Relaxed surfaces of FeTi2O5 (Cmcm)

Miller indices refer to the conventional cell with roughly a = 3.8 Å, b = 9.7 Å, c = 10.1 Å. A slab's termination, or an adsorbate's site, needn't be the most stable one. Unless it was free, the lattice is the bulk crystal's, which may come from another functional.

A (023) slab with H added as an adsorbate (12 Fe, 1 H, 60 O and 24 Ti atoms, net moment 1 μB), relaxed in r2SCAN+U with the first 32 atoms held:
97
Lattice="7.4758 0 0 1.8694 17.8789 0 0 0 22.635" pbc="T T F"
O 1.869 6.598 6.084
O 5.607 6.598 6.082
O 3.738 0.792 6.444
O 7.474 0.793 6.444
O 5.607 3.589 6.649
O 1.869 3.587 6.652
O 3.738 8.826 6.745
O 7.475 8.826 6.745
Fe 3.74 2.828 6.84
Fe 7.473 2.828 6.84
Ti 1.87 8.146 7.008
Ti 5.607 8.145 7.005
O 1.869 14.906 6.98
O 5.607 14.907 6.98
Ti 1.869 17.209 7.276
Ti 5.607 17.209 7.276
Ti 1.869 5.281 7.419
Ti 5.606 5.285 7.42
O 3.738 16.64 7.361
O 7.476 16.639 7.363
Ti 3.739 14.565 7.486
Ti 7.476 14.565 7.486
Fe 3.737 10.625 7.711
Fe 7.477 10.624 7.71
O 3.738 5.119 7.88
O 7.476 5.119 7.88
O 3.738 12.809 7.907
O 7.476 12.808 7.907
O 1.869 10.161 8.259
O 5.607 10.162 8.258
O 1.869 7.187 8.472
O 5.607 7.187 8.472
O 3.727 2.562 8.9
O 7.486 2.563 8.9
O 1.87 17.643 9.138
O 5.606 17.642 9.138
O 7.475 14.826 9.33
O 3.737 14.859 9.311
O 1.869 4.682 9.53
O 5.607 4.685 9.518
Fe 7.476 16.845 9.676
Fe 3.738 16.852 9.707
Ti 3.741 4.242 9.78
Ti 7.473 4.242 9.78
Ti 7.475 13.036 9.935
Ti 3.736 13.065 9.949
O 3.737 10.94 10.045
O 7.476 10.924 10.011
Ti 1.872 10.545 10.162
Ti 5.603 10.549 10.159
O 1.826 12.573 10.181
O 5.648 12.575 10.187
Ti 3.734 1.418 10.372
Ti 7.479 1.419 10.372
Fe 1.869 6.723 10.373
Fe 5.607 6.727 10.373
O 1.869 1.002 10.642
O 5.607 0.992 10.614
O 1.869 8.753 10.798
O 5.607 8.757 10.798
O 3.739 5.967 10.99
O 7.475 5.967 10.99
O 3.764 3.129 11.268
O 7.449 3.129 11.268
O 3.737 16.379 11.637
O 7.475 16.394 11.621
O 7.476 13.485 11.931
O 3.743 13.452 12.028
O 3.754 0.593 12.301
O 7.458 0.592 12.301
O 1.859 10.784 12.263
O 5.617 10.788 12.268
Fe 1.874 12.915 12.403
Fe 5.61 12.915 12.423
Ti 1.868 9.01 12.616
Ti 5.608 9.014 12.617
Ti 5.607 0.229 12.659
Ti 1.869 0.322 12.756
Ti 3.74 6.415 12.816
Ti 7.473 6.415 12.816
O 1.869 6.921 12.765
O 5.607 6.928 12.763
Ti 3.738 15.321 13.044
Ti 7.477 15.301 13.042
O 3.738 8.621 13.129
O 7.476 8.617 13.132
Fe 3.573 3.041 13.302
Fe 7.638 3.041 13.302
O 1.847 14.765 13.384
O 5.634 14.762 13.39
O 1.868 2.059 13.528
O 5.607 2.126 13.666
O 3.75 4.943 13.71
O 7.465 4.943 13.708
O 3.74 16.914 14.033
O 7.478 16.926 14.004
H 5.606 1.942 14.614

A (023) slab (12 Fe, 60 O and 24 Ti atoms), relaxed in r2SCAN+U with the first 32 atoms held:
96
Lattice="7.4758 0 0 1.8694 17.8789 0 0 0 22.635" pbc="T T F"
O 1.869 6.598 6.084
O 5.607 6.598 6.082
O 3.738 0.792 6.444
O 7.474 0.793 6.444
O 5.607 3.589 6.649
O 1.869 3.587 6.652
O 3.738 8.826 6.745
O 7.475 8.826 6.745
Fe 3.74 2.828 6.84
Fe 7.473 2.828 6.84
Ti 1.87 8.146 7.008
Ti 5.607 8.145 7.005
O 1.869 14.906 6.98
O 5.607 14.907 6.98
Ti 1.869 17.209 7.276
Ti 5.607 17.209 7.276
Ti 1.869 5.281 7.419
Ti 5.606 5.285 7.42
O 3.738 16.64 7.361
O 7.476 16.639 7.363
Ti 3.739 14.565 7.486
Ti 7.476 14.565 7.486
Fe 3.737 10.625 7.711
Fe 7.477 10.624 7.71
O 3.738 5.119 7.88
O 7.476 5.119 7.88
O 3.738 12.809 7.907
O 7.476 12.808 7.907
O 1.869 10.161 8.259
O 5.607 10.162 8.258
O 1.869 7.187 8.472
O 5.607 7.187 8.472
O 3.738 2.569 8.895
O 7.475 2.569 8.895
O 1.869 17.637 9.132
O 5.607 17.637 9.132
O 3.738 14.832 9.325
O 7.476 14.832 9.326
O 1.869 4.689 9.523
O 5.607 4.69 9.524
Fe 3.738 16.875 9.727
Fe 7.476 16.875 9.727
Ti 3.738 4.249 9.788
Ti 7.476 4.249 9.788
Ti 3.738 13.069 9.95
O 3.738 10.979 10.012
O 7.476 10.979 10.012
Ti 7.476 13.069 9.95
O 1.869 12.615 10.081
O 5.607 12.615 10.08
Ti 1.869 10.549 10.162
Ti 5.607 10.548 10.159
Ti 3.738 1.433 10.371
Ti 7.475 1.433 10.371
Fe 1.868 6.728 10.373
Fe 5.606 6.728 10.374
O 1.869 1.014 10.63
O 5.607 1.014 10.629
O 1.869 8.774 10.792
O 5.607 8.774 10.791
O 3.737 5.979 10.984
O 7.476 5.979 10.984
O 3.738 3.135 11.264
O 7.476 3.135 11.264
O 3.737 16.375 11.619
O 7.476 16.376 11.619
O 3.738 13.416 11.852
O 7.476 13.417 11.851
O 1.869 10.827 12.213
O 5.607 10.827 12.213
O 3.738 0.573 12.27
O 7.475 0.574 12.27
Fe 1.869 12.928 12.428
Fe 5.607 12.928 12.428
Ti 1.868 9.032 12.619
Ti 5.607 9.032 12.619
Ti 1.869 0.41 12.743
Ti 5.607 0.41 12.744
Ti 3.737 6.404 12.826
Ti 7.475 6.403 12.827
O 1.868 6.971 12.778
O 5.606 6.971 12.777
O 3.737 8.7 13.129
O 7.475 8.701 13.13
Ti 3.738 15.403 13.071
Ti 7.476 15.403 13.071
Fe 3.739 2.925 13.325
Fe 7.476 2.924 13.325
O 1.869 14.741 13.348
O 5.607 14.742 13.347
O 1.869 2.11 13.493
O 5.606 2.11 13.494
O 3.737 4.936 13.673
O 7.474 4.935 13.673
O 3.738 16.952 14.027
O 7.476 16.951 14.027
